Relaxed structures: P42/mnm SnO2(100) on Pbam Ca2SnO4(101)

4 cells of SnO2(100) on 1 of Ca2SnO4(101), with [001] along [10-1]; the film is strained by +3.2% and +1.9% in the plane and −3.1% along its normal. The learned potential PET-MAD placed the film on the substrate, for up to three pairs of terminations. DFT then relaxed up to 6 Å on each side of the interface, with the rest of the substrate held and the rest of the film rigid, and the same atoms of each slab alone.

The interface (26 Ca, 116 O and 45 Sn atoms), relaxed in r2SCAN+rVV10:
187
Lattice="6.612 0 0 0 9.6804 0 0 0 50.4" pbc="T T F"
O 5.605 3.101 6.546
O 1.818 4.417 6.545
Ca 2.651 6.386 6.768
Ca 3.397 2.906 6.998
Sn 6.514 4.737 7.099
O 0.427 6.706 7.206
O 4.245 0.355 7.709
O 4.538 5.499 7.698
O 1.658 1.763 7.988
Ca 5.302 7.932 8.108
Ca 6 1.692 8.347
Sn 2.438 0.045 8.559
O 2.933 7.764 8.613
O 0.106 4.415 9.136
O 0.433 9.137 9.135
O 4.084 3.009 9.303
Ca 1.092 6.633 9.57
Sn 4.742 4.872 9.737
Ca 1.826 3.113 9.931
O 5.438 6.75 10.142
O 2.827 5.352 10.533
O 2.655 0.42 10.561
O 0.004 1.847 10.739
Ca 3.619 7.895 10.993
Sn 0.641 9.668 11.191
Ca 4.364 1.798 11.33
O 1.336 7.797 11.573
O 5.097 4.365 11.807
O 5.326 9.205 11.938
O 2.471 2.97 12.194
Ca 6.111 6.599 12.384
Sn 3.155 4.84 12.583
Ca 0.199 3.082 12.782
O 3.838 6.711 12.971
O 0.983 0.475 13.228
O 1.212 5.316 13.358
O 4.97 1.871 13.615
Ca 1.997 7.922 13.804
Sn 5.653 0 14.003
Ca 2.697 1.759 14.202
O 6.336 7.81 14.392
O 3.482 4.365 14.648
O 3.711 9.205 14.779
O 0.856 2.97 15.035
Ca 4.495 6.599 15.225
Sn 1.54 4.84 15.424
Ca 5.196 3.082 15.623
O 2.223 6.711 15.812
O 5.98 0.475 16.069
O 6.209 5.316 16.199
O 3.355 1.871 16.456
Ca 0.382 7.922 16.645
Sn 4.038 0 16.844
Ca 1.082 1.759 17.043
O 4.721 7.81 17.233
O 1.867 4.365 17.489
O 2.096 9.205 17.619
O 5.853 2.97 17.876
Ca 2.88 6.599 18.066
Sn 6.536 4.84 18.265
Ca 3.58 3.082 18.463
O 0.608 6.711 18.653
O 4.365 0.475 18.91
O 4.609 5.335 19.067
O 1.729 1.865 19.256
Ca 5.351 7.867 19.517
Sn 2.44 9.676 19.641
Ca 6.05 1.781 19.863
O 3.096 7.815 20.111
O 0.276 4.354 20.335
O 0.445 9.228 20.288
O 4.218 2.987 20.678
Ca 1.262 6.573 20.974
Sn 4.953 4.835 21.135
Ca 1.979 3.02 21.236
O 5.644 6.67 21.609
O 2.662 0.539 21.67
O 3.081 5.475 22.015
O 0.112 1.879 22.187
Sn 0.678 9.646 22.272
Ca 3.746 7.919 22.442
Ca 4.356 1.686 22.76
O 1.514 7.956 22.859
O 5.16 4.03 23.067
O 5.466 9.245 23.051
O 2.557 3 23.418
Sn 3.43 4.742 23.944
Ca 0.447 3.399 23.972
Ca 6.56 7.221 24.24
O 1.627 5.545 24.707
O 4.724 6.05 24.947
O 3.423 9.376 25.504
O 0.151 9.148 25.638
O 3.411 3.879 25.897
O 6.6 3.806 26.081
Sn 1.694 4.866 26.646
Sn 1.79 0.105 26.7
Sn 5.056 0.087 26.673
Sn 5.001 4.942 26.672
O 0.077 6.052 27.398
O 0.079 1.138 27.507
O 3.316 5.928 27.54
O 3.404 1.113 27.594
O 1.746 8.312 28.047
O 5.019 8.287 28.018
O 1.732 3.512 28.18
O 4.995 3.568 28.232
Sn 0.054 2.589 28.97
Sn 3.374 2.571 29.024
Sn 0.072 7.375 28.955
Sn 3.37 7.353 28.976
O 1.704 1.611 29.88
O 5.037 1.612 29.887
O 1.704 6.467 29.877
O 5.037 6.454 29.855
O 0.066 8.887 30.335
O 3.377 8.879 30.349
O 0.071 4.062 30.389
O 3.367 4.055 30.416
Sn 1.72 0.123 31.276
Sn 5.026 0.123 31.276
Sn 1.72 4.963 31.276
Sn 5.026 4.963 31.276
O 0.067 1.01 32.212
O 3.373 1.01 32.212
O 0.067 5.85 32.212
O 3.373 5.85 32.212
O 1.72 3.428 32.641
O 5.026 3.428 32.641
O 1.72 8.269 32.641
O 5.026 8.269 32.641
Sn 0.067 2.543 33.578
Sn 3.373 2.543 33.578
Sn 0.067 7.384 33.578
Sn 3.373 7.384 33.578
O 1.721 1.656 34.512
O 5.027 1.656 34.512
O 1.721 6.496 34.512
O 5.027 6.496 34.512
O 0.067 4.078 34.944
O 3.373 4.078 34.944
O 0.067 8.918 34.944
O 3.373 8.918 34.944
Sn 1.72 0.123 35.88
Sn 5.026 0.123 35.88
Sn 1.72 4.963 35.88
Sn 5.026 4.963 35.88
O 0.067 1.01 36.816
O 3.373 1.01 36.816
O 0.067 5.85 36.816
O 3.373 5.85 36.816
O 1.72 3.428 37.245
O 5.026 3.428 37.245
O 1.72 8.269 37.245
O 5.026 8.269 37.245
Sn 0.067 2.543 38.182
Sn 3.373 2.543 38.182
Sn 0.067 7.384 38.182
Sn 3.373 7.384 38.182
O 1.721 1.641 39.099
O 5.027 1.641 39.099
O 1.721 6.481 39.099
O 5.027 6.481 39.099
O 0.065 4.055 39.567
O 3.371 4.055 39.567
O 0.065 8.895 39.567
O 3.371 8.895 39.567
Sn 1.718 0.127 40.48
Sn 5.024 0.127 40.48
Sn 1.718 4.967 40.48
Sn 5.024 4.967 40.48
O 0.065 1.058 41.379
O 3.371 1.058 41.379
O 0.065 5.898 41.379
O 3.371 5.898 41.379
O 1.719 3.567 41.944
O 5.025 3.567 41.944
O 1.719 8.407 41.944
O 5.025 8.407 41.944
Sn 0.064 2.479 42.82
Sn 3.37 2.479 42.82
Sn 0.064 7.32 42.82
Sn 3.37 7.32 42.82
O 1.718 1.913 43.839
O 5.024 1.913 43.839
O 1.718 6.753 43.839
O 5.024 6.753 43.839

The strained slab of P42/mnm SnO2(100) alone (64 O and 32 Sn atoms), relaxed in r2SCAN+rVV10:
96
Lattice="6.612 0 0 0 9.6804 0 0 0 32" pbc="T T F"
O 0.074 4.319 6.904
O 3.38 4.319 6.904
O 0.074 9.159 6.904
O 3.38 9.159 6.904
Sn 1.727 0.058 7.915
Sn 5.033 0.058 7.915
Sn 1.727 4.898 7.916
Sn 5.033 4.898 7.916
O 0.074 1.156 8.786
O 3.38 1.156 8.786
O 0.074 5.997 8.786
O 3.38 5.996 8.786
O 1.727 3.487 9.356
O 5.033 3.487 9.355
O 1.727 8.327 9.355
O 5.033 8.327 9.355
Sn 0.074 2.551 10.255
Sn 3.38 2.551 10.255
Sn 0.074 7.391 10.255
Sn 3.38 7.391 10.255
O 1.727 1.636 11.164
O 5.033 1.636 11.164
O 1.728 6.477 11.165
O 5.033 6.477 11.165
O 0.075 4.065 11.629
O 3.381 4.065 11.629
O 0.075 8.905 11.629
O 3.381 8.905 11.629
Sn 1.728 0.128 12.547
Sn 5.034 0.128 12.547
Sn 1.728 4.968 12.547
Sn 5.034 4.968 12.547
O 0.074 1.014 13.482
O 3.38 1.014 13.482
O 0.074 5.855 13.482
O 3.38 5.855 13.482
O 1.728 3.433 13.912
O 5.034 3.433 13.912
O 1.728 8.273 13.912
O 5.034 8.273 13.912
Sn 0.075 2.548 14.849
Sn 3.381 2.548 14.849
Sn 0.075 7.388 14.849
Sn 3.381 7.388 14.849
O 1.729 1.66 15.783
O 5.035 1.66 15.783
O 1.729 6.501 15.783
O 5.035 6.501 15.783
O 0.075 4.082 16.215
O 3.381 4.082 16.215
O 0.075 8.923 16.215
O 3.381 8.923 16.215
Sn 1.728 0.128 17.151
Sn 5.034 0.128 17.151
Sn 1.728 4.968 17.151
Sn 5.034 4.968 17.151
O 0.074 1.014 18.087
O 3.38 1.014 18.087
O 0.074 5.855 18.087
O 3.38 5.855 18.087
O 1.728 3.433 18.516
O 5.034 3.433 18.516
O 1.728 8.273 18.516
O 5.034 8.273 18.516
Sn 0.075 2.548 19.453
Sn 3.381 2.548 19.453
Sn 0.075 7.388 19.453
Sn 3.381 7.388 19.453
O 1.729 1.646 20.37
O 5.035 1.646 20.37
O 1.729 6.486 20.37
O 5.035 6.486 20.37
O 0.073 4.06 20.838
O 3.379 4.06 20.838
O 0.073 8.9 20.838
O 3.379 8.9 20.838
Sn 1.726 0.132 21.75
Sn 5.032 0.132 21.75
Sn 1.726 4.972 21.75
Sn 5.032 4.972 21.75
O 0.072 1.062 22.649
O 3.378 1.062 22.649
O 0.072 5.902 22.649
O 3.378 5.902 22.649
O 1.726 3.572 23.215
O 5.032 3.572 23.215
O 1.726 8.412 23.215
O 5.032 8.412 23.215
Sn 0.071 2.484 24.091
Sn 3.377 2.484 24.091
Sn 0.071 7.324 24.091
Sn 3.377 7.324 24.091
O 1.725 1.917 25.109
O 5.031 1.917 25.109
O 1.725 6.758 25.109
O 5.031 6.758 25.109
